Relaxed structures: P63/mmc Pt2B(0001) on P-3m1 Sm2O2Se(01-11)

12 cells of Pt2B(0001) on 3 of Sm2O2Se(01-11), with [5-1-40] along [1-213]; the film is strained by +4.5% and −2.0% in the plane and −1.0% along its normal. The learned potential PET-MAD placed the film on the substrate, for up to three pairs of terminations. DFT then relaxed up to 6 Å on each side of the interface, with the rest of the substrate held and the rest of the film rigid, and the same atoms of each slab alone.

The interface (36 B, 36 O, 72 Pt, 18 Se and 36 Sm atoms), relaxed in r2SCAN+rVV10:
198
Lattice="-1.9634 7.7195 0 -11.7804 0 0 0 0 44.8" pbc="T T F"
O -11.782 3.087 6.895
O -7.855 3.087 6.895
O -3.928 3.087 6.895
Se -9.817 7.395 7.314
Se -5.89 7.395 7.314
Se -1.963 7.395 7.314
Sm -9.819 2.127 7.417
Sm -5.892 2.127 7.417
Sm -1.965 2.127 7.417
Sm -11.782 5.106 7.773
Sm -7.855 5.106 7.773
Sm -3.928 5.106 7.773
O -9.818 4.166 8.469
O -5.891 4.166 8.469
O -1.964 4.166 8.469
O -9.816 1.567 9.586
O -5.889 1.567 9.586
O -1.962 1.567 9.586
Sm -11.781 0.562 10.257
Sm -7.854 0.562 10.257
Sm -3.927 0.562 10.257
Se -11.782 5.965 10.473
Se -7.855 5.965 10.473
Se -3.928 5.965 10.473
Sm -9.816 3.622 10.614
Sm -5.889 3.622 10.614
Sm -1.962 3.622 10.614
O -11.779 2.641 11.289
O -7.852 2.641 11.289
O -3.925 2.641 11.289
O -11.78 0.104 12.482
O -7.854 0.104 12.482
O -3.927 0.104 12.482
Sm -11.78 6.793 13.239
Sm -7.854 6.793 13.239
Sm -3.927 6.793 13.239
Se -9.817 4.494 13.373
Se -5.89 4.494 13.373
Se -1.963 4.494 13.373
Sm -11.78 2.196 13.508
Sm -7.854 2.196 13.508
Sm -3.927 2.196 13.508
O -9.817 1.165 14.265
O -5.89 1.165 14.265
O -1.963 1.165 14.265
O -11.78 6.325 15.534
O -7.854 6.325 15.534
O -3.927 6.325 15.534
Sm -9.817 5.295 16.292
Sm -5.89 5.295 16.292
Sm -1.963 5.295 16.292
Se -11.78 2.996 16.426
Se -7.854 2.996 16.426
Se -3.927 2.996 16.426
Sm -9.817 0.698 16.561
Sm -5.89 0.698 16.561
Sm -1.963 0.698 16.561
O -9.817 7.387 17.318
O -5.89 7.387 17.318
O -1.963 7.387 17.318
O -9.809 4.835 18.559
O -5.873 4.829 18.556
O -1.982 4.829 18.56
Sm -3.929 3.797 19.306
Sm -11.77 3.828 19.365
Sm -7.852 3.821 19.365
Se -9.802 1.498 19.525
Se -5.893 1.475 19.529
Se -1.968 1.502 19.528
Sm -5.868 6.955 19.541
Sm -1.984 6.954 19.554
Sm -9.81 6.836 19.669
O -11.881 5.976 20.265
O -7.739 5.976 20.283
O -3.932 5.955 20.306
O -11.952 3.303 21.59
O -7.684 3.304 21.591
O -3.916 3.356 21.555
O -9.82 4.75 21.689
Sm -9.818 2.563 22.289
Sm -5.838 2.382 22.422
Sm -2 2.375 22.439
Sm -11.762 5.487 22.524
Sm -7.881 5.473 22.532
Sm -3.915 5.5 22.521
Se -7.875 0.133 22.732
Se -11.717 0.097 22.779
Se -3.939 0.063 22.965
O -5.832 4.548 23.166
O -2.015 4.536 23.169
Pt -10.014 7.168 25.148
Pt -5.547 4.537 25.215
Pt -2.379 4.558 25.201
Pt -13.044 7.195 25.196
Pt -9.728 2.002 25.328
Pt -6.757 1.992 25.345
Pt -3.834 2.049 25.266
Pt -0.925 2.006 25.348
Pt -11.27 4.502 25.325
Pt -8.443 4.487 25.32
Pt -4.146 7.038 25.336
Pt -7.055 7.123 25.278
B -3.97 3.701 26.531
B -11.514 6.258 26.522
B -8.528 6.231 26.586
B -2.683 6.257 26.648
B -8.258 1.118 26.677
B -5.308 1.144 26.688
B -11.165 1.161 26.699
B -2.348 1.153 26.684
B -6.965 3.652 26.706
B -0.982 3.671 26.705
B -5.59 6.256 26.703
B -9.866 3.68 26.765
Pt -5.439 4.512 27.905
Pt -2.541 4.519 27.892
Pt -12.976 7.122 27.916
Pt -10.024 7.075 27.871
Pt -3.825 1.938 28.033
Pt -7.059 7.138 27.999
Pt -6.794 1.93 28.085
Pt -9.672 1.979 28.076
Pt -0.817 1.977 28.084
Pt -11.355 4.563 28.067
Pt -8.381 4.567 28.066
Pt -4.13 7.2 28.063
Pt -11.162 1.079 30.366
Pt -8.217 1.079 30.366
Pt -5.272 1.079 30.366
Pt -2.327 1.079 30.366
Pt -9.854 3.653 30.366
Pt -6.909 3.653 30.366
Pt -3.963 3.653 30.366
Pt -1.018 3.653 30.366
Pt -11.49 6.226 30.366
Pt -8.545 6.226 30.366
Pt -5.599 6.226 30.366
Pt -2.654 6.226 30.366
B -9.694 1.947 31.735
B -6.749 1.947 31.735
B -3.804 1.947 31.735
B -0.859 1.947 31.735
B -11.331 4.52 31.735
B -8.385 4.52 31.735
B -5.44 4.52 31.735
B -2.495 4.52 31.735
B -12.967 7.094 31.735
B -10.022 7.094 31.735
B -7.077 7.094 31.735
B -4.131 7.094 31.735
Pt -11.166 1.081 33.104
Pt -8.221 1.081 33.104
Pt -5.276 1.081 33.104
Pt -2.331 1.081 33.104
Pt -9.857 3.654 33.104
Pt -6.912 3.654 33.104
Pt -3.967 3.654 33.104
Pt -1.022 3.654 33.104
Pt -11.493 6.227 33.104
Pt -8.548 6.227 33.104
Pt -5.603 6.227 33.104
Pt -2.658 6.227 33.104
Pt -9.658 1.954 35.447
Pt -6.712 1.954 35.447
Pt -3.767 1.954 35.447
Pt -0.822 1.954 35.447
Pt -11.294 4.528 35.447
Pt -8.349 4.528 35.447
Pt -5.404 4.528 35.447
Pt -2.458 4.528 35.447
Pt -12.93 7.101 35.447
Pt -9.985 7.101 35.447
Pt -7.04 7.101 35.447
Pt -4.095 7.101 35.447
B -11.121 1.094 36.885
B -8.176 1.094 36.885
B -5.231 1.094 36.885
B -2.286 1.094 36.885
B -9.812 3.667 36.885
B -6.867 3.667 36.885
B -3.922 3.667 36.885
B -0.977 3.667 36.885
B -11.448 6.24 36.885
B -8.503 6.24 36.885
B -5.558 6.24 36.885
B -2.613 6.24 36.885
Pt -9.641 1.968 38.193
Pt -6.696 1.968 38.193
Pt -3.751 1.968 38.193
Pt -0.806 1.968 38.193
Pt -11.277 4.541 38.193
Pt -8.332 4.541 38.193
Pt -5.387 4.541 38.193
Pt -2.442 4.541 38.193
Pt -12.913 7.114 38.193
Pt -9.968 7.114 38.193
Pt -7.023 7.114 38.193
Pt -4.078 7.114 38.193

The strained slab of P63/mmc Pt2B(0001) alone (36 B and 72 Pt atoms), relaxed in r2SCAN+rVV10:
108
Lattice="-1.9634 7.7195 0 -11.7804 0 0 0 0 25.92" pbc="T T F"
Pt -9.673 1.979 6.475
Pt -6.726 1.975 6.475
Pt -3.782 1.976 6.475
Pt -0.836 1.978 6.475
Pt -8.364 4.55 6.475
Pt -5.417 4.548 6.474
Pt -2.473 4.55 6.475
Pt -11.311 4.553 6.475
Pt -12.945 7.125 6.475
Pt -10.001 7.124 6.476
Pt -7.053 7.12 6.475
Pt -4.109 7.124 6.475
B -11.161 1.119 7.807
B -8.216 1.12 7.806
B -5.27 1.118 7.805
B -2.325 1.118 7.806
B -9.852 3.693 7.806
B -6.907 3.692 7.804
B -3.962 3.691 7.806
B -1.017 3.692 7.807
B -11.488 6.266 7.807
B -8.543 6.265 7.806
B -5.597 6.264 7.805
B -2.653 6.265 7.805
Pt -9.72 1.976 9.25
Pt -6.775 1.98 9.25
Pt -3.83 1.978 9.25
Pt -0.886 1.976 9.25
Pt -11.354 4.548 9.25
Pt -8.411 4.552 9.25
Pt -5.467 4.552 9.249
Pt -2.521 4.551 9.25
Pt -12.992 7.122 9.249
Pt -10.046 7.124 9.25
Pt -7.103 7.127 9.25
Pt -4.158 7.123 9.25
Pt -11.216 1.108 11.593
Pt -8.27 1.108 11.593
Pt -5.325 1.108 11.593
Pt -2.38 1.108 11.593
Pt -9.906 3.681 11.593
Pt -6.962 3.681 11.593
Pt -4.016 3.681 11.593
Pt -1.071 3.681 11.593
Pt -11.543 6.254 11.593
Pt -8.598 6.254 11.593
Pt -5.652 6.254 11.593
Pt -2.707 6.254 11.593
B -9.747 1.975 12.961
B -6.802 1.975 12.961
B -3.857 1.975 12.961
B -0.912 1.975 12.961
B -11.383 4.549 12.961
B -8.438 4.549 12.961
B -5.493 4.549 12.961
B -2.548 4.549 12.961
B -13.02 7.122 12.961
B -10.075 7.122 12.961
B -7.13 7.122 12.961
B -4.184 7.122 12.961
Pt -11.219 1.109 14.33
Pt -8.274 1.109 14.33
Pt -5.329 1.109 14.33
Pt -2.384 1.109 14.33
Pt -9.91 3.682 14.33
Pt -6.965 3.682 14.33
Pt -4.02 3.682 14.33
Pt -1.075 3.682 14.33
Pt -11.546 6.255 14.33
Pt -8.601 6.255 14.33
Pt -5.656 6.255 14.33
Pt -2.711 6.255 14.33
Pt -9.711 1.983 16.673
Pt -6.765 1.983 16.673
Pt -3.82 1.983 16.673
Pt -0.875 1.983 16.673
Pt -11.347 4.556 16.673
Pt -8.402 4.556 16.673
Pt -5.457 4.556 16.673
Pt -2.511 4.556 16.673
Pt -12.983 7.129 16.673
Pt -10.038 7.129 16.673
Pt -7.093 7.129 16.673
Pt -4.148 7.129 16.673
B -11.174 1.122 18.111
B -8.229 1.122 18.111
B -5.284 1.122 18.111
B -2.339 1.122 18.111
B -9.865 3.695 18.111
B -6.92 3.695 18.111
B -3.975 3.695 18.111
B -1.03 3.695 18.111
B -11.501 6.268 18.111
B -8.556 6.268 18.111
B -5.611 6.268 18.111
B -2.666 6.268 18.111
Pt -9.694 1.996 19.419
Pt -6.749 1.996 19.419
Pt -3.804 1.996 19.419
Pt -0.859 1.996 19.419
Pt -11.33 4.569 19.419
Pt -8.385 4.569 19.419
Pt -5.44 4.569 19.419
Pt -2.495 4.569 19.419
Pt -12.966 7.143 19.419
Pt -10.021 7.143 19.419
Pt -7.076 7.143 19.419
Pt -4.131 7.143 19.419
